Relaxed structures from a DFT study of interstitial H in amorphous In-Ga-Zn oxide (In:Ga:Zn = 4:2:3)

They can include metastable forms and reference structures, such as a clean host or a free molecule. Learned potentials proposed many of the starting structures, and made any amorphous part.

A periodic cell (Ga16HIn32O96Zn24, charge +1), relaxed in r2SCAN:
169
Lattice="12.9054 0 0 0 12.9054 0 0 0 12.9054" pbc="T T T"
O 11.196 9.01 0.034
O 9.433 1.645 0.088
O 11.136 4.052 0.09
Ga 11.354 5.881 0.112
O 12.003 12.076 0.073
O 0.215 6.548 0.44
O 8.653 10.531 0.354
O 2.539 4.261 0.602
In 9.038 8.393 0.749
In 0.294 8.707 0.778
In 6.392 10.477 0.77
O 6.635 1.046 0.877
In 11.273 1.087 0.893
O 5.166 6.249 0.935
O 0.534 1.328 1.104
Zn 6.257 2.951 1.145
O 9.986 6.558 1.135
O 6.97 8.423 1.121
O 3.455 1.815 1.298
O 2.35 8.905 1.29
In 10.734 10.739 1.303
O 4.61 11.779 1.44
Ga 3.149 12.893 1.371
Zn 8.34 0.529 1.511
O 7.965 3.874 1.502
Zn 1.649 2.873 1.566
Zn 3.905 5.021 1.891
O 10 12.541 2.002
O 12.649 10.216 2.144
In 6.314 7.014 2.491
O 5.222 3.766 2.609
Zn 0.827 6.072 2.606
O 9.701 9.233 2.621
O 12.021 5.336 2.736
O 6.966 11.246 2.682
O 2.712 6.16 2.899
O 11.488 1.749 3.023
O 2.453 0.001 3.114
Ga 8.464 3.28 3.104
Zn 2.487 8.299 3.056
Ga 5.359 12.015 3.14
Zn 4.223 2.106 3.154
In 10.149 6.245 3.222
In 0.573 0.92 3.357
O 8.559 1.425 3.373
O 1.132 3.062 3.416
O 8.106 6.524 3.455
O 0.553 7.849 3.52
O 5.499 0.784 3.844
In 8.141 9.898 3.793
In 11.937 3.622 3.867
Ga 12.879 10.435 3.91
In 10.237 0.201 4.014
O 9.841 4.166 3.973
O 6.324 8.655 3.978
O 12.242 12.188 4.116
O 4.196 11.096 4.222
O 5.437 6.004 4.369
O 7.263 3.393 4.579
Zn 7.078 1.367 4.681
Ga 5.49 4.13 4.668
Zn 3.484 6.339 4.749
O 3.895 3.127 4.79
O 3.225 8.302 4.838
O 9.087 11.495 4.929
Ga 2.798 12.232 4.865
Ga 12.486 7.729 5.064
O 11.833 9.469 5.081
O 11.02 6.623 5.182
O 1.406 10.862 5.169
In 7.214 7.123 5.261
In 4.948 9.483 5.307
O 1.345 0.937 5.387
In 1.946 3.364 5.48
Zn 8.821 4.046 5.702
O 8.523 8.788 5.747
O 12.782 3.741 5.761
O 10.899 0.719 5.931
O 2.49 5.398 6.068
In 10.162 10.094 6.239
In 12.698 12.511 6.25
O 8.308 5.734 6.444
O 6.366 10.817 6.36
In 2.108 9.309 6.485
Zn 7.851 12.063 6.469
O 3.573 12.738 6.452
O 7.941 1.134 6.592
O 5.816 4.101 6.616
O 0.669 7.726 6.63
O 9.96 3.211 6.975
In 9.976 6.754 7.037
O 6.251 7.63 7.078
O 3.965 9.799 7.12
Ga 9.793 1.407 7.188
Zn 2.39 1.024 7.383
Ga 1.694 6.307 7.438
Zn 4.762 11.569 7.372
Zn 6.944 2.593 7.513
O 11.592 11.104 7.454
O 2.542 2.982 7.631
In 11.867 3.818 7.583
O 10.554 8.527 7.665
In 7.29 9.391 7.667
Zn 4.345 3.62 7.832
O 8.775 10.915 7.789
O 0.775 0.02 7.997
In 6.671 5.674 7.953
O 0.573 5.174 8.393
O 1.343 9.866 8.45
O 10.857 5.502 8.541
In 12.258 9.273 8.48
O 2.793 7.084 8.697
O 10.402 0.763 8.798
O 5.467 2.163 8.755
O 7.76 3.913 8.773
Zn 10.255 11.58 8.958
O 12.635 2.634 9.109
O 5.445 11.955 9.117
O 5.177 4.879 9.199
O 8.155 6.738 9.151
O 2.968 0.604 9.322
Zn 12.394 0.73 9.367
In 1.954 11.688 9.368
In 1.562 3.478 9.491
Ga 4.774 0.667 9.584
Ga 12.278 5.993 9.769
O 0.026 7.685 9.786
O 6.893 9.468 9.792
In 9.228 5.047 9.964
Zn 3.947 6.074 10.011
In 2.011 8.51 10.108
O 11.157 9.97 10.133
In 6.476 3.358 10.388
O 3.225 10.33 10.438
O 10.178 3.265 10.487
Ga 7.338 7.753 10.472
Zn 5.226 10.552 10.512
H 2.303 1.234 10.637
O 0.391 12.331 10.606
O 9.569 12.092 10.71
In 9.54 1.245 10.83
O 7.454 1.523 10.833
O 2.933 4.361 10.752
O 0.149 4.664 10.972
Zn 10.77 8.316 11.093
O 10.893 6.33 11.165
O 5.881 6.904 11.156
In 8.345 10.59 11.187
O 1.85 1.804 11.335
O 4.761 1.102 11.399
Ga 11.792 3.312 11.375
O 2.996 7.139 11.505
O 8.752 8.426 11.467
Zn 12.268 10.822 11.479
O 7.952 4.669 11.624
O 11.972 1.521 11.682
O 0.974 9.552 11.818
O 6.532 11.617 11.815
Ga 6.419 0.56 12.038
In 1.729 5.598 12.147
In 3.599 2.77 12.197
Ga 0.637 0.352 12.28
O 5.503 3.658 12.301
Zn 6.367 5.463 12.448
Zn 4.668 7.697 12.549
O 4.843 9.593 12.461
In 2.852 10.277 12.644
Zn 9.149 3.64 12.882
O 2.172 12.236 12.891

A periodic cell (Ga16HIn32O96Zn24, charge +1), relaxed in HSE06:
169
Lattice="12.9054 0 0 0 12.9054 0 0 0 12.9054" pbc="T T T"
O 11.189 9.034 0.027
O 2.171 12.223 -0.001
O 9.472 1.643 0.074
O 11.124 4.091 0.079
Ga 11.343 5.914 0.093
O 12.001 12.08 0.07
O 0.209 6.558 0.432
O 8.634 10.546 0.354
O 2.531 4.261 0.595
In 9.033 8.419 0.761
In 0.28 8.718 0.766
In 6.375 10.477 0.784
O 6.657 1.057 0.862
In 11.295 1.073 0.893
O 5.191 6.261 0.957
O 0.54 1.317 1.117
Zn 6.256 2.96 1.142
O 6.977 8.436 1.143
O 10.008 6.6 1.151
O 3.457 1.816 1.295
O 2.32 8.921 1.282
In 10.728 10.749 1.302
O 4.618 11.805 1.448
Ga 3.145 12.896 1.375
Zn 8.368 0.564 1.496
O 7.979 3.852 1.512
Zn 1.664 2.862 1.58
Zn 3.911 5.032 1.884
O 10.018 12.552 2.001
O 12.627 10.203 2.144
In 6.336 7.022 2.505
O 5.22 3.764 2.612
Zn 0.815 6.084 2.596
O 9.684 9.281 2.608
O 6.934 11.214 2.701
O 12.024 5.312 2.759
O 2.708 6.159 2.897
O 11.505 1.744 3.03
Zn 2.468 8.29 3.043
O 2.454 0.012 3.116
Ga 8.474 3.272 3.115
Ga 5.351 12.03 3.145
Zn 4.232 2.109 3.167
In 10.155 6.213 3.221
In 0.576 0.913 3.369
O 8.576 1.423 3.378
O 1.144 3.045 3.437
O 8.124 6.536 3.468
O 0.542 7.845 3.516
In 8.138 9.902 3.797
O 5.513 0.79 3.851
In 11.952 3.605 3.876
Ga 12.864 10.433 3.905
In 10.245 0.193 4.011
O 9.853 4.152 3.976
O 6.328 8.643 3.998
O 12.241 12.184 4.118
O 4.186 11.12 4.226
O 5.457 6.002 4.376
O 7.273 3.393 4.582
Zn 7.095 1.372 4.683
Ga 5.502 4.135 4.674
Zn 3.495 6.356 4.74
O 3.898 3.149 4.797
O 3.233 8.315 4.817
O 9.094 11.492 4.926
Ga 2.77 12.237 4.875
Ga 12.484 7.735 5.06
O 11.819 9.463 5.067
O 11.026 6.622 5.176
O 1.401 10.838 5.15
In 7.228 7.128 5.273
In 4.939 9.506 5.275
O 1.337 0.882 5.385
In 1.961 3.406 5.484
Zn 8.836 4.054 5.705
O 8.515 8.803 5.732
O 12.794 3.724 5.766
O 10.893 0.709 5.928
O 2.493 5.418 6.067
In 10.158 10.077 6.232
In 12.682 12.503 6.252
O 6.361 10.809 6.365
O 8.331 5.743 6.453
In 2.112 9.313 6.468
Zn 7.863 12.042 6.467
O 3.555 12.721 6.461
O 7.948 1.122 6.601
O 5.837 4.093 6.623
O 0.689 7.733 6.606
O 9.978 3.2 6.971
In 10.007 6.736 7.033
O 6.297 7.606 7.103
O 3.97 9.774 7.091
Ga 9.8 1.401 7.187
Zn 2.371 1.016 7.384
Ga 1.69 6.321 7.435
O 11.582 11.092 7.433
Zn 4.75 11.551 7.37
Zn 6.941 2.573 7.53
O 2.548 2.984 7.623
In 11.874 3.814 7.58
O 10.583 8.507 7.639
In 7.274 9.39 7.663
Zn 4.361 3.614 7.837
O 8.773 10.882 7.78
O 0.76 0.002 7.995
In 6.691 5.659 7.964
O 0.569 5.182 8.381
O 1.342 9.867 8.438
O 10.858 5.488 8.541
In 12.258 9.287 8.474
O 2.784 7.082 8.701
O 10.404 0.757 8.8
O 5.464 2.156 8.771
O 7.761 3.899 8.783
Zn 10.237 11.567 8.951
O 12.656 2.639 9.086
O 5.414 11.953 9.123
O 5.19 4.88 9.204
O 8.155 6.708 9.188
O 2.952 0.588 9.324
Zn 12.402 0.74 9.366
In 1.938 11.683 9.37
In 1.558 3.501 9.468
Ga 4.753 0.664 9.587
O 0.031 7.687 9.749
Ga 12.271 6.002 9.763
O 6.893 9.465 9.787
In 9.226 5.024 9.966
Zn 3.934 6.063 10.002
In 2.002 8.504 10.1
O 11.166 9.983 10.116
In 6.477 3.349 10.393
O 3.203 10.318 10.438
O 10.187 3.253 10.488
Ga 7.34 7.758 10.473
Zn 5.211 10.55 10.515
H 2.307 1.232 10.643
O 0.397 12.338 10.611
O 2.911 4.351 10.745
O 9.519 12.094 10.688
In 9.531 1.24 10.825
O 7.455 1.525 10.845
O 0.139 4.677 10.965
Zn 10.742 8.344 11.091
O 10.892 6.355 11.154
O 5.889 6.918 11.172
In 8.313 10.601 11.203
O 1.869 1.792 11.349
O 4.763 1.116 11.394
Ga 11.788 3.324 11.393
O 2.978 7.126 11.502
O 8.737 8.45 11.478
Zn 12.275 10.827 11.476
O 7.95 4.65 11.619
O 12.004 1.543 11.7
O 0.966 9.541 11.809
O 6.51 11.614 11.828
Ga 6.408 0.559 12.037
In 1.719 5.591 12.145
In 3.595 2.773 12.198
Ga 0.652 0.36 12.282
O 5.493 3.662 12.29
Zn 6.362 5.465 12.435
Zn 4.661 7.695 12.549
O 4.819 9.598 12.486
In 2.831 10.27 12.636
Zn 9.151 3.634 12.884

A periodic cell (Ga16HIn32O96Zn24, charge -1), relaxed in r2SCAN:
169
Lattice="12.9054 0 0 0 12.9054 0 0 0 12.9054" pbc="T T T"
Ga 11.421 5.841 0.006
O 11.226 8.996 0.031
O 2.16 12.227 0.034
O 9.401 1.634 0.132
O 11.183 4.015 0.05
O 11.969 12.045 0.087
O 8.666 10.521 0.323
O 0.259 6.563 0.447
O 2.561 4.284 0.637
In 9.08 8.368 0.685
In 6.407 10.452 0.724
In 0.301 8.704 0.847
O 6.606 1.033 0.858
In 11.273 1.071 0.904
O 5.158 6.256 0.922
O 10.023 6.528 1.041
Zn 6.286 2.951 1.126
O 7.01 8.417 1.091
O 0.516 1.263 1.203
O 2.364 8.933 1.327
In 10.746 10.729 1.283
O 3.444 1.789 1.381
O 4.617 11.775 1.442
Ga 3.135 12.872 1.421
Zn 8.318 0.515 1.499
Zn 1.594 2.865 1.488
O 7.987 3.879 1.466
Zn 3.916 5.021 1.903
O 9.99 12.524 2
O 12.645 10.255 2.193
Zn 0.851 6.04 2.53
In 6.321 7.02 2.462
O 5.249 3.76 2.6
O 9.724 9.193 2.575
O 7.04 11.268 2.594
O 12.03 5.324 2.674
O 2.731 6.146 2.935
O 11.473 1.76 3.082
Ga 8.472 3.287 3.075
In 10.176 6.242 3.126
Zn 2.499 8.285 3.089
Ga 5.446 12.013 3.101
Zn 4.232 2.108 3.182
O 2.443 12.835 3.18
O 8.52 1.43 3.345
In 0.6 0.961 3.413
O 1.14 3.102 3.366
O 8.132 6.515 3.386
O 0.553 7.82 3.434
In 8.166 9.88 3.729
O 5.514 0.762 3.859
In 11.953 3.661 3.871
O 9.84 4.183 3.936
O 6.368 8.65 3.941
In 10.199 0.197 3.976
Ga 12.9 10.514 3.955
O 4.369 10.96 4.159
O 5.48 6.019 4.34
O 12.277 12.256 4.253
O 7.276 3.415 4.561
Ga 5.503 4.149 4.64
Zn 7.081 1.396 4.707
O 3.9 3.155 4.787
Zn 3.519 6.316 4.769
Ga 2.925 11.953 4.756
O 3.272 8.264 4.862
O 9.055 11.458 4.867
Ga 12.499 7.736 4.987
O 1.537 10.7 5.046
O 10.992 6.69 5.088
O 11.864 9.482 5.072
In 7.309 7.127 5.209
In 5.027 9.369 5.379
O 1.182 1.236 5.459
In 1.911 3.428 5.455
Zn 8.836 4.079 5.675
O 12.824 4.148 5.683
O 8.537 8.824 5.716
O 10.557 0.576 5.951
O 2.653 5.372 6.171
In 10.188 10.121 6.204
O 3.52 12.665 6.325
O 8.35 5.776 6.439
O 6.376 10.838 6.383
Zn 7.885 12.086 6.431
In 12.516 12.86 6.359
O 0.683 7.683 6.549
In 2.123 9.245 6.522
O 7.857 1.172 6.626
O 5.815 4.149 6.589
O 9.969 3.288 6.954
In 10.111 6.691 7.012
O 6.244 7.689 6.973
O 3.971 9.808 7.12
Zn 2.368 1.017 7.183
Ga 9.73 1.523 7.24
H 12.243 1.911 7.187
Zn 4.755 11.586 7.328
Ga 1.647 6.252 7.425
O 11.578 11.178 7.438
Zn 6.884 2.648 7.509
O 2.523 2.964 7.598
In 12.041 3.685 7.597
O 10.579 8.527 7.619
In 7.349 9.395 7.641
Zn 4.275 3.744 7.762
O 8.796 10.936 7.763
In 6.681 5.725 7.919
O 0.796 0.026 8.024
O 0.537 5.173 8.381
O 10.87 5.439 8.527
In 12.241 9.355 8.464
O 1.34 9.908 8.453
O 2.717 7.147 8.652
O 10.384 0.828 8.822
O 5.42 2.257 8.776
O 7.741 3.955 8.763
Zn 10.248 11.646 8.933
O 5.154 4.971 9.135
O 8.144 6.774 9.118
O 5.305 12.023 9.102
O 2.91 0.802 9.236
Zn 12.372 0.776 9.381
In 1.982 11.78 9.384
O 12.698 2.71 9.503
Ga 4.708 0.761 9.577
In 1.853 2.805 9.659
Ga 12.312 5.981 9.723
O 12.86 7.736 9.774
O 6.884 9.493 9.758
In 9.253 5.067 9.95
Zn 3.783 6.008 9.905
In 1.956 8.537 10.112
O 11.172 10.039 10.139
In 6.471 3.406 10.383
O 3.206 10.384 10.441
O 10.162 3.278 10.54
Ga 7.355 7.779 10.455
Zn 5.213 10.588 10.485
O 0.418 12.389 10.629
O 2.942 4.272 10.704
O 9.518 12.132 10.668
O 7.436 1.548 10.826
In 9.54 1.274 10.88
O 0.067 4.844 11.093
O 10.836 6.361 11.114
Zn 10.854 8.334 11.058
O 5.945 6.926 11.191
In 8.367 10.593 11.16
Ga 11.896 3.276 11.274
O 4.732 1.072 11.408
O 2.986 7.11 11.446
O 8.79 8.463 11.41
Zn 12.311 10.866 11.493
O 7.95 4.676 11.605
O 1.745 1.971 11.667
O 11.905 1.484 11.759
O 0.982 9.545 11.847
O 6.531 11.612 11.78
Ga 6.409 0.561 12.011
In 1.746 5.533 12.099
Ga 0.712 0.466 12.271
In 3.602 2.728 12.265
O 5.499 3.655 12.302
O 4.832 9.582 12.443
Zn 6.384 5.47 12.453
Zn 4.647 7.675 12.483
In 2.85 10.285 12.66
Zn 9.214 3.659 12.85

A periodic cell (Ga16HIn32O96Zn24, charge -1), relaxed in HSE06:
169
Lattice="12.9054 0 0 0 12.9054 0 0 0 12.9054" pbc="T T T"
O 11.174 4.054 0.03
O 11.211 9.006 0.025
O 2.162 12.223 0.035
O 9.442 1.625 0.116
O 11.935 12.03 0.084
O 8.64 10.53 0.325
O 0.249 6.577 0.445
O 2.558 4.289 0.627
In 9.072 8.386 0.695
In 6.392 10.445 0.736
In 0.286 8.721 0.82
O 6.628 1.042 0.85
In 11.299 1.04 0.899
O 5.183 6.266 0.943
Zn 6.29 2.96 1.129
O 10.034 6.561 1.062
O 7.013 8.422 1.11
O 0.534 1.246 1.208
O 2.33 8.956 1.317
In 10.732 10.73 1.282
O 3.449 1.792 1.381
O 4.62 11.803 1.447
Ga 3.127 12.878 1.422
Zn 8.349 0.552 1.487
Zn 1.615 2.855 1.501
O 8.003 3.858 1.477
Zn 3.921 5.035 1.897
O 10.002 12.527 2.008
O 12.621 10.237 2.188
Zn 0.834 6.062 2.52
In 6.341 7.024 2.477
O 5.247 3.761 2.603
O 9.703 9.232 2.563
O 7.011 11.236 2.609
O 12.027 5.309 2.694
O 2.725 6.157 2.921
O 11.49 1.753 3.076
Ga 8.479 3.282 3.089
In 10.178 6.215 3.133
Zn 2.478 8.281 3.074
Ga 5.442 12.029 3.099
Zn 4.246 2.113 3.192
O 2.439 12.843 3.182
In 0.602 0.962 3.421
O 8.538 1.431 3.352
O 1.147 3.088 3.374
O 8.143 6.524 3.406
O 0.545 7.819 3.449
In 8.164 9.889 3.737
O 5.527 0.766 3.867
In 11.964 3.645 3.87
O 9.85 4.172 3.94
Ga 12.886 10.508 3.943
In 10.212 0.195 3.975
O 6.373 8.641 3.958
O 4.363 10.976 4.151
O 12.287 12.253 4.248
O 5.489 6.017 4.348
O 7.282 3.417 4.564
Zn 7.098 1.402 4.709
Ga 5.51 4.153 4.651
Ga 2.911 11.949 4.749
O 3.9 3.172 4.793
Zn 3.514 6.325 4.755
O 3.278 8.274 4.843
O 9.066 11.462 4.871
Ga 12.49 7.744 4.993
O 1.533 10.686 5.024
O 10.992 6.688 5.093
O 11.848 9.483 5.058
In 7.316 7.133 5.225
In 5.016 9.389 5.343
O 1.164 1.233 5.467
In 1.914 3.428 5.461
Zn 8.85 4.089 5.679
O 12.821 4.103 5.683
O 8.524 8.841 5.704
O 10.587 0.598 5.934
O 2.619 5.384 6.146
In 10.182 10.103 6.201
O 3.498 12.646 6.322
In 12.517 12.839 6.35
O 8.364 5.785 6.448
O 6.369 10.834 6.384
Zn 7.897 12.07 6.436
O 0.693 7.7 6.537
In 2.125 9.251 6.502
O 7.877 1.162 6.63
O 5.835 4.136 6.599
O 9.973 3.285 6.963
In 10.129 6.674 7.017
O 6.283 7.665 7.003
O 3.974 9.786 7.09
Zn 2.352 1.009 7.18
Ga 9.757 1.519 7.236
H 12.222 1.903 7.239
Zn 4.742 11.571 7.322
Ga 1.634 6.26 7.413
O 11.569 11.164 7.416
Zn 6.896 2.629 7.528
O 2.536 2.961 7.605
In 12.044 3.682 7.599
O 10.606 8.509 7.593
In 7.325 9.399 7.636
Zn 4.301 3.723 7.776
O 8.791 10.903 7.758
In 6.699 5.71 7.934
O 0.786 0.003 8.015
O 0.503 5.195 8.352
O 1.34 9.907 8.44
O 10.857 5.434 8.538
In 12.244 9.359 8.452
O 2.702 7.134 8.655
O 10.383 0.808 8.823
O 5.428 2.244 8.793
O 7.743 3.942 8.778
Zn 10.234 11.625 8.931
O 5.168 4.97 9.143
O 5.274 12.019 9.102
O 2.898 0.786 9.233
O 8.144 6.744 9.152
Zn 12.377 0.795 9.355
In 1.963 11.773 9.387
O 12.723 2.721 9.516
Ga 4.692 0.756 9.583
In 1.868 2.791 9.662
Ga 12.305 5.992 9.717
O 12.863 7.742 9.749
O 6.881 9.49 9.753
Zn 3.766 5.99 9.894
In 9.255 5.047 9.958
In 1.947 8.53 10.1
O 11.187 10.053 10.116
In 6.483 3.393 10.391
O 3.186 10.376 10.437
O 10.171 3.255 10.533
Ga 7.363 7.785 10.454
Zn 5.199 10.586 10.487
O 0.425 12.41 10.631
O 2.932 4.268 10.7
O 9.477 12.129 10.654
O 7.438 1.543 10.84
In 9.531 1.264 10.873
O 0.066 4.862 11.084
O 10.835 6.382 11.109
Zn 10.832 8.359 11.055
O 5.963 6.944 11.213
In 8.336 10.605 11.178
Ga 11.897 3.287 11.279
O 4.737 1.088 11.406
O 2.971 7.104 11.444
O 8.779 8.489 11.416
Zn 12.315 10.884 11.483
O 7.956 4.656 11.604
O 1.788 1.971 11.661
O 11.953 1.508 11.792
O 0.974 9.544 11.83
O 6.508 11.609 11.792
Ga 6.4 0.558 12.016
In 1.737 5.532 12.096
Ga 0.741 0.496 12.259
In 3.614 2.744 12.271
O 5.503 3.66 12.295
Zn 6.389 5.475 12.443
Zn 4.644 7.673 12.484
O 4.808 9.587 12.467
In 2.829 10.283 12.649
Zn 9.224 3.647 12.857
Ga 11.408 5.874 12.901

A periodic cell (Ga16HIn32O96Zn24, charge +1), relaxed in r2SCAN:
169
Lattice="12.9054 0 0 0 12.9054 0 0 0 12.9054" pbc="T T T"
Zn 9.154 3.632 0.005
O 9.45 1.628 0.089
O 11.126 4.074 0.133
Ga 11.341 5.907 0.128
O 11.152 8.907 0.072
O 11.816 11.956 0.097
O 8.604 10.479 0.381
O 0.213 6.557 0.453
O 2.536 4.284 0.619
In 0.28 8.726 0.735
In 11.295 0.954 0.842
In 9.006 8.339 0.753
In 6.373 10.451 0.799
O 6.626 1.048 0.921
O 5.153 6.23 0.946
O 0.55 1.314 1.064
O 6.936 8.38 1.115
Zn 6.22 2.954 1.164
O 9.942 6.506 1.16
O 3.468 1.833 1.303
O 2.325 8.948 1.299
In 10.67 10.677 1.334
Ga 3.146 0.01 1.368
Zn 8.351 0.561 1.527
Zn 1.644 2.875 1.543
O 7.941 3.857 1.504
O 4.592 11.778 1.458
Zn 3.879 5.024 1.902
O 9.947 12.503 2.038
O 12.611 10.161 2.153
In 6.314 6.979 2.503
O 5.21 3.779 2.639
Zn 0.819 6.127 2.61
O 9.657 9.17 2.647
O 6.924 11.219 2.716
O 12.029 5.364 2.772
O 2.704 6.178 2.928
O 11.504 1.711 2.997
Ga 8.459 3.292 3.11
Zn 2.462 8.337 3.061
O 2.453 12.897 3.113
Zn 4.202 2.116 3.166
Ga 5.338 12.037 3.157
In 0.561 0.878 3.32
In 10.15 6.26 3.252
O 8.569 1.44 3.394
O 1.143 3.03 3.413
O 8.096 6.481 3.481
O 0.559 7.874 3.602
In 11.94 3.597 3.818
In 8.127 9.897 3.822
O 5.49 0.804 3.867
Ga 12.861 10.372 3.91
In 10.24 0.186 4.018
O 9.855 4.159 3.964
O 6.323 8.636 3.985
O 12.229 12.136 4.097
O 4.187 11.143 4.279
O 5.436 6.004 4.388
O 7.267 3.404 4.592
Zn 7.086 1.374 4.688
Ga 5.493 4.131 4.681
O 3.877 3.145 4.807
Zn 3.515 6.406 4.752
O 3.222 8.345 4.837
Ga 2.752 12.225 4.899
O 9.091 11.478 4.951
Ga 12.475 7.721 5.13
O 11.807 9.457 5.118
O 11.008 6.617 5.231
O 1.385 10.822 5.193
O 1.302 0.788 5.35
In 7.21 7.113 5.277
In 4.953 9.492 5.294
In 1.961 3.581 5.421
O 12.802 3.767 5.722
Zn 8.849 4.046 5.699
O 8.513 8.767 5.776
O 10.91 0.682 5.94
O 2.512 5.508 6.099
In 12.665 12.398 6.246
In 10.143 10.069 6.273
O 6.395 10.811 6.327
O 8.3 5.716 6.455
In 2.125 9.304 6.521
Zn 7.875 12.069 6.489
O 3.507 12.751 6.538
O 7.958 1.139 6.598
O 5.804 4.082 6.628
O 0.653 7.75 6.7
O 10.004 3.209 6.954
Zn 2.093 1.202 7.124
In 9.946 6.75 7.083
O 6.244 7.619 7.093
O 3.992 9.811 7.123
Ga 9.819 1.411 7.188
Zn 4.828 11.56 7.337
Zn 6.97 2.607 7.51
Ga 1.696 6.34 7.512
O 11.583 11.072 7.495
O 2.513 3.019 7.628
In 11.906 3.855 7.561
O 10.537 8.517 7.717
In 7.271 9.386 7.682
O 8.765 10.9 7.808
Zn 4.337 3.592 7.858
O 0.77 0.029 7.99
In 6.67 5.661 7.961
H 3.437 0.165 8.092
O 0.587 5.179 8.421
In 12.265 9.238 8.507
O 1.341 9.878 8.475
O 10.863 5.495 8.558
O 2.826 7.142 8.717
O 10.381 0.751 8.809
O 5.504 2.166 8.767
O 7.787 3.908 8.782
O 3.209 0.43 9.033
O 12.644 2.62 9.033
Zn 10.243 11.555 8.987
O 5.588 11.926 9.077
O 5.184 4.868 9.206
O 8.156 6.724 9.158
Zn 12.358 0.75 9.35
In 1.91 11.7 9.393
Ga 4.982 0.636 9.63
In 1.563 3.393 9.592
Ga 12.285 5.98 9.79
O 0.045 7.673 9.824
O 6.875 9.446 9.805
In 9.244 5.046 9.991
Zn 3.96 6.093 10.025
In 2.023 8.535 10.142
O 11.192 9.989 10.159
In 6.494 3.379 10.398
O 3.235 10.386 10.444
O 10.172 3.253 10.53
Ga 7.326 7.734 10.477
Zn 5.232 10.553 10.508
O 0.411 12.413 10.625
O 2.94 4.453 10.737
O 9.513 12.086 10.706
In 9.503 1.238 10.833
O 7.407 1.501 10.848
O 0.129 4.651 10.99
Zn 10.77 8.332 11.109
O 10.881 6.33 11.174
O 5.864 6.888 11.163
In 8.32 10.573 11.215
O 1.836 2.012 11.307
O 4.738 1.034 11.409
Ga 11.776 3.319 11.445
O 2.984 7.179 11.54
O 8.741 8.412 11.466
Zn 12.281 10.91 11.488
O 7.941 4.662 11.638
O 11.993 1.521 11.679
O 0.977 9.607 11.81
O 6.514 11.609 11.842
Ga 6.4 0.548 12.097
Ga 0.852 0.632 12.125
In 1.728 5.605 12.146
In 3.575 2.771 12.154
O 5.487 3.629 12.3
Zn 6.346 5.447 12.461
O 4.826 9.593 12.476
Zn 4.662 7.697 12.572
In 2.853 10.325 12.657
O 2.194 12.305 12.849
